Relaxed structures: P42/mnm RuO2(100) on P42/mnm MgTa2O6(100)

6 cells of RuO2(100) on 2 of MgTa2O6(100), with [010] along [001]; the film is strained by +2.7% and +0.9% in the plane and −2.6% along its normal. The learned potential PET-MAD placed the film on the substrate, for up to three pairs of terminations. DFT then relaxed up to 6 Å on each side of the interface, with the rest of the substrate held and the rest of the film rigid, and the same atoms of each slab alone.

The interface (16 Mg, 168 O, 36 Ru and 32 Ta atoms), relaxed in r2SCAN+rVV10:
252
Lattice="0 9.1756 0 -9.4115 0 0 0 0 46.08" pbc="T T F"
O -6.583 2.908 6.915
O -1.877 2.908 6.915
O -6.588 6.266 6.911
O -1.882 6.266 6.911
O -6.279 0 7.048
O -1.573 0 7.048
Mg -7.057 4.588 7.89
Mg -2.352 4.588 7.89
Ta -6.952 1.528 8.019
Ta -2.246 1.528 8.019
Ta -6.952 7.645 8.017
Ta -2.247 7.645 8.017
O -8.205 9.173 8.635
O -3.499 9.173 8.635
O -8.175 2.949 8.874
O -3.469 2.949 8.874
O -8.171 6.227 8.878
O -3.465 6.227 8.878
O -5.72 1.589 9.428
O -1.014 1.589 9.428
O -5.719 7.586 9.426
O -1.013 7.586 9.426
O -5.669 4.588 9.46
O -0.963 4.588 9.46
Mg -9.374 -0.001 10.305
Mg -4.668 -0.001 10.305
Ta -9.398 3.071 10.336
Ta -4.692 3.071 10.336
Ta -9.397 6.106 10.338
Ta -4.691 6.106 10.338
O -8.511 4.588 11.226
O -3.806 4.588 11.226
O -8.469 1.605 11.269
O -3.764 1.605 11.269
O -8.471 7.571 11.271
O -3.765 7.571 11.271
O -6.128 2.977 11.745
O -1.422 2.977 11.745
O -6.129 6.199 11.744
O -1.423 6.199 11.744
O -6.168 0 11.793
O -1.462 0 11.793
Ta -7.059 1.539 12.69
Ta -2.353 1.539 12.69
Mg -7.059 4.588 12.69
Mg -2.353 4.588 12.69
Ta -7.059 7.637 12.69
Ta -2.353 7.637 12.69
O -7.955 0 13.586
O -3.25 0 13.586
O -8.009 2.984 13.64
O -3.303 2.984 13.64
O -8.009 6.192 13.64
O -3.303 6.192 13.64
O -5.656 1.604 14.092
O -0.95 1.604 14.092
O -5.603 4.588 14.146
O -0.897 4.588 14.146
O -5.656 7.571 14.092
O -0.95 7.571 14.092
Mg -4.706 0 15.043
Mg 0 0 15.043
Ta -4.706 3.049 15.043
Ta 0 3.049 15.043
Ta -4.706 6.127 15.043
Ta 0 6.127 15.043
O -8.515 4.588 15.939
O -3.809 4.588 15.939
O -8.461 1.604 15.993
O -3.756 1.604 15.993
O -8.461 7.571 15.993
O -3.756 7.571 15.993
O -6.108 2.984 16.445
O -1.403 2.984 16.445
O -6.108 6.192 16.445
O -1.403 6.192 16.445
O -6.162 0 16.499
O -1.456 0 16.499
Ta -7.059 1.539 17.395
Ta -2.353 1.539 17.395
Mg -7.059 4.588 17.395
Mg -2.353 4.588 17.395
Ta -7.059 7.637 17.395
Ta -2.353 7.637 17.395
O -7.955 0 18.292
O -3.25 0 18.292
O -8.009 2.984 18.346
O -3.303 2.984 18.346
O -8.009 6.192 18.346
O -3.303 6.192 18.346
O -5.656 1.604 18.798
O -0.95 1.604 18.798
O -5.656 7.571 18.798
O -0.95 7.571 18.798
O -5.603 4.588 18.851
O -0.897 4.588 18.851
Mg -4.706 0 19.748
Mg 0 0 19.748
Ta -4.706 3.049 19.748
Ta 0 3.049 19.748
Ta -4.706 6.127 19.748
Ta 0 6.127 19.748
O -3.714 1.6 20.646
O -8.479 4.592 20.578
O -8.464 7.6 20.629
O -8.423 1.575 20.652
O -3.818 4.594 20.668
O -3.743 7.533 20.737
O -6.135 6.185 21.117
O -1.336 3.002 21.219
O -1.374 6.207 21.234
O -6.164 9.142 21.17
O -6.011 2.963 21.254
O -1.397 9.164 21.258
Ta -7.013 1.448 22.038
Mg -7.086 4.619 22.011
Ta -2.377 1.516 22.136
Ta -7.099 7.583 22.074
Mg -2.393 4.608 22.19
Ta -2.339 7.685 22.172
O -8.067 3.006 22.77
O -8.2 6.235 22.87
O -3.254 0.027 22.963
O -3.44 2.907 22.974
O -7.947 0 23.074
O -3.402 6.37 23.218
O -5.872 7.423 23.535
O -5.86 1.478 23.634
O -1.06 1.656 23.634
O -5.842 4.749 23.599
O -1.062 7.616 23.739
O -1.095 4.685 23.763
Ta -9.28 3.205 24.152
Ta -4.965 3.191 24.191
Ta -9.282 6.205 24.529
Ta -4.681 6.179 24.627
Mg -0.148 0.106 24.659
O -8.237 4.641 24.855
Mg -6.431 8.846 24.94
O -3.788 4.455 24.955
O -8.314 7.67 25.431
O -8.567 2.131 25.47
O -4.978 7.747 25.779
O -5.493 2.885 25.925
O -0.515 5.764 26.344
O -6.501 5.792 26.374
O -3.394 6.131 26.36
O -3.587 1.074 26.453
O -0.639 0.562 26.576
O -6.736 0.696 26.619
Ru -8.182 6.452 27.282
Ru -8.384 1.558 27.356
Ru -2.089 1.552 27.421
Ru -5.23 1.691 27.375
Ru -5.058 6.51 27.395
Ru -1.953 6.42 27.521
O -0.518 2.652 28.031
O -6.834 2.596 28.142
O -3.646 2.651 28.167
O -6.684 7.293 28.212
O -0.375 7.293 28.231
O -3.527 7.298 28.375
O -2.018 4.943 28.633
O -8.263 4.997 28.553
O -5.131 4.972 28.614
O -5.117 0.357 28.744
O -8.283 0.363 28.784
O -2.013 0.355 28.818
Ru -6.731 4.071 29.431
Ru -0.428 4.082 29.434
Ru -3.603 4.074 29.486
Ru -6.697 8.663 29.586
Ru -0.416 8.665 29.616
Ru -3.577 8.697 29.657
O -8.3 3.212 30.337
O -1.997 3.203 30.348
O -5.168 3.204 30.358
O -8.27 7.793 30.44
O -5.141 7.802 30.462
O -1.992 7.806 30.477
O -6.711 5.483 30.803
O -3.577 5.487 30.829
O -0.431 5.478 30.811
O -6.712 0.929 30.866
O -0.433 0.931 30.884
O -3.582 0.96 30.895
Ru -8.28 1.805 31.707
Ru -5.148 1.805 31.722
Ru -2.001 1.811 31.717
Ru -8.278 6.342 31.704
Ru -5.143 6.343 31.713
Ru -2.004 6.344 31.709
O -6.71 2.651 32.572
O -3.573 2.651 32.572
O -0.436 2.651 32.572
O -6.71 7.239 32.572
O -3.573 7.239 32.572
O -0.436 7.239 32.572
O -8.279 0.357 33.019
O -5.142 0.357 33.019
O -2.005 0.357 33.019
O -8.279 4.945 33.019
O -5.142 4.945 33.019
O -2.005 4.945 33.019
Ru -6.711 4.075 33.884
Ru -3.574 4.075 33.884
Ru -0.436 4.075 33.884
Ru -6.711 8.663 33.884
Ru -3.574 8.663 33.884
Ru -0.436 8.663 33.884
O -8.279 3.216 34.751
O -5.141 3.216 34.751
O -2.004 3.216 34.751
O -8.279 7.803 34.751
O -5.141 7.803 34.751
O -2.004 7.803 34.751
O -6.71 0.922 35.199
O -3.573 0.922 35.199
O -0.436 0.922 35.199
O -6.71 5.51 35.199
O -3.573 5.51 35.199
O -0.436 5.51 35.199
Ru -8.279 1.785 36.066
Ru -5.142 1.785 36.066
Ru -2.005 1.785 36.066
Ru -8.279 6.372 36.066
Ru -5.142 6.372 36.066
Ru -2.005 6.372 36.066
O -6.71 2.636 36.945
O -3.573 2.636 36.945
O -0.436 2.636 36.945
O -6.71 7.224 36.945
O -3.573 7.224 36.945
O -0.436 7.224 36.945
O -8.278 0.382 37.406
O -5.141 0.382 37.406
O -2.004 0.382 37.406
O -8.278 4.969 37.406
O -5.141 4.969 37.406
O -2.004 4.969 37.406
Ru -6.712 3.991 38.25
Ru -3.575 3.991 38.25
Ru -0.438 3.991 38.25
Ru -6.712 8.579 38.25
Ru -3.575 8.579 38.25
Ru -0.438 8.579 38.25
O -8.28 3.445 39.181
O -5.143 3.445 39.181
O -2.006 3.445 39.181
O -8.28 8.032 39.181
O -5.143 8.032 39.181
O -2.006 8.032 39.181

The strained slab of P42/mnm RuO2(100) alone (72 O and 36 Ru atoms), relaxed in r2SCAN+rVV10:
108
Lattice="0 9.1756 0 -9.4115 0 0 0 0 25.92" pbc="T T F"
O -6.643 1.205 6.578
O -3.506 1.205 6.578
O -0.369 1.206 6.578
O -6.643 5.793 6.578
O -3.506 5.793 6.578
O -0.369 5.793 6.578
Ru -8.212 1.727 7.519
Ru -5.075 1.727 7.519
Ru -1.938 1.727 7.519
Ru -8.212 6.315 7.519
Ru -5.075 6.315 7.519
Ru -1.938 6.315 7.519
O -6.643 2.717 8.362
O -3.506 2.717 8.362
O -0.369 2.717 8.362
O -6.643 7.305 8.362
O -3.506 7.305 8.362
O -0.369 7.305 8.362
O -8.212 0.364 8.825
O -5.075 0.365 8.825
O -1.938 0.364 8.825
O -8.212 4.952 8.825
O -5.075 4.952 8.825
O -1.938 4.952 8.825
Ru -6.643 4.099 9.699
Ru -3.506 4.099 9.699
Ru -0.369 4.099 9.699
Ru -6.643 8.687 9.699
Ru -3.506 8.687 9.699
Ru -0.369 8.687 9.699
O -8.212 3.226 10.565
O -5.075 3.226 10.565
O -1.938 3.226 10.565
O -8.212 7.813 10.565
O -5.075 7.813 10.565
O -1.938 7.813 10.565
O -6.643 0.927 11.01
O -3.506 0.927 11.01
O -0.369 0.927 11.01
O -6.643 5.515 11.01
O -3.506 5.515 11.01
O -0.369 5.515 11.01
Ru -8.212 1.792 11.88
Ru -5.075 1.792 11.88
Ru -1.938 1.792 11.88
Ru -8.212 6.38 11.88
Ru -5.075 6.38 11.88
Ru -1.938 6.38 11.88
O -6.643 2.664 12.734
O -3.506 2.664 12.734
O -0.369 2.664 12.734
O -6.643 7.252 12.734
O -3.506 7.252 12.734
O -0.369 7.252 12.734
O -8.212 0.37 13.181
O -5.075 0.37 13.181
O -1.938 0.37 13.181
O -8.212 4.958 13.181
O -5.075 4.958 13.181
O -1.938 4.958 13.181
Ru -6.644 4.088 14.046
Ru -3.506 4.088 14.046
Ru -0.369 4.088 14.046
Ru -6.644 8.676 14.046
Ru -3.506 8.676 14.046
Ru -0.369 8.676 14.046
O -8.212 3.228 14.913
O -5.074 3.228 14.913
O -1.937 3.228 14.913
O -8.212 7.816 14.913
O -5.074 7.816 14.913
O -1.937 7.816 14.913
O -6.643 0.934 15.362
O -3.506 0.934 15.362
O -0.369 0.934 15.362
O -6.643 5.522 15.362
O -3.506 5.522 15.362
O -0.369 5.522 15.362
Ru -8.212 1.797 16.229
Ru -5.075 1.797 16.229
Ru -1.938 1.797 16.229
Ru -8.212 6.385 16.229
Ru -5.075 6.385 16.229
Ru -1.938 6.385 16.229
O -6.644 2.649 17.108
O -3.506 2.649 17.108
O -0.369 2.649 17.108
O -6.644 7.237 17.108
O -3.506 7.237 17.108
O -0.369 7.237 17.108
O -8.211 0.394 17.568
O -5.074 0.394 17.568
O -1.937 0.394 17.568
O -8.211 4.982 17.568
O -5.074 4.982 17.568
O -1.937 4.982 17.568
Ru -6.645 4.004 18.412
Ru -3.508 4.004 18.412
Ru -0.371 4.004 18.412
Ru -6.645 8.592 18.412
Ru -3.508 8.592 18.412
Ru -0.371 8.592 18.412
O -8.213 3.457 19.344
O -5.076 3.457 19.344
O -1.939 3.457 19.344
O -8.213 8.045 19.344
O -5.076 8.045 19.344
O -1.939 8.045 19.344
